Relaxed point defects in BeCa2N2 (I4/mmm)

Each is one defect in a periodic cell, named by the atoms that it adds and removes. Nearby atoms may have rearranged, and its site needn't be the most stable one. Unless it was free, the lattice is the bulk crystal's, which may come from another functional.

One N vacancy (Be12Ca24N23, net moment 1 μB), relaxed in r2SCAN:
59
Lattice="7.089 -7.089 0 -1.7722 -8.8612 -5.7519 3.5445 17.7224 0" pbc="T T T"
Be 5.308 -12.46 -5.733
Be 1.718 -8.87 -5.733
Be 1.784 -5.305 -5.739
Be 5.305 -1.784 -5.739
Be 5.371 1.781 -5.733
Be 5.317 5.317 -5.74
Be 1.781 5.371 -5.733
N 5.322 -12.417 -4.187
N 1.761 -8.856 -4.187
N 5.306 -8.872 -4.233
N 1.775 -5.314 -4.203
N 5.308 -5.308 -4.23
N 1.78 -1.78 -4.23
N 5.314 -1.775 -4.203
N 1.783 1.783 -4.233
N 5.328 1.767 -4.187
N 1.767 5.328 -4.187
N 5.317 5.317 -4.202
Ca 0.082 -7.006 -3.959
Ca 7.006 -0.082 -3.959
Ca 0 0 -3.978
Ca 7.016 3.618 -3.967
Ca 3.618 7.016 -3.967
Ca 3.558 -10.62 -3.945
Ca 3.559 -7.087 -3.947
Ca 7.087 -3.559 -3.947
Ca 0.002 -3.53 -3.947
Ca 3.544 -3.544 -3.934
Ca 3.53 -0.002 -3.947
Ca 3.531 3.531 -3.945
Ca 5.332 -5.332 -1.752
Ca 1.757 -1.757 -1.752
Ca 5.305 -1.784 -1.76
Ca 1.767 1.767 -1.784
Ca 5.314 1.765 -1.778
Ca 1.765 5.314 -1.778
Ca 5.317 5.317 -1.76
Ca 8.869 5.32 -1.778
Ca 5.32 8.869 -1.778
Ca 8.866 8.866 -1.784
Ca 5.329 12.418 -1.76
Ca 1.772 8.861 -1.676
N 0 0 -1.633
N 7.111 0.023 -1.553
N 3.522 10.611 -1.553
N 3.544 -3.544 -1.517
N 7.096 -3.527 -1.521
N 3.562 0.007 -1.521
N 7.108 3.525 -1.547
N 3.554 3.554 -1.519
N 3.525 7.108 -1.547
N 7.08 7.08 -1.519
N 7.071 10.626 -1.521
N 3.538 14.16 -1.521
Be 0 0 -0.108
Be 7.088 -0.001 -0.014
Be 7.088 3.546 -0.009
Be 3.546 7.088 -0.009
Be 3.545 10.634 -0.014
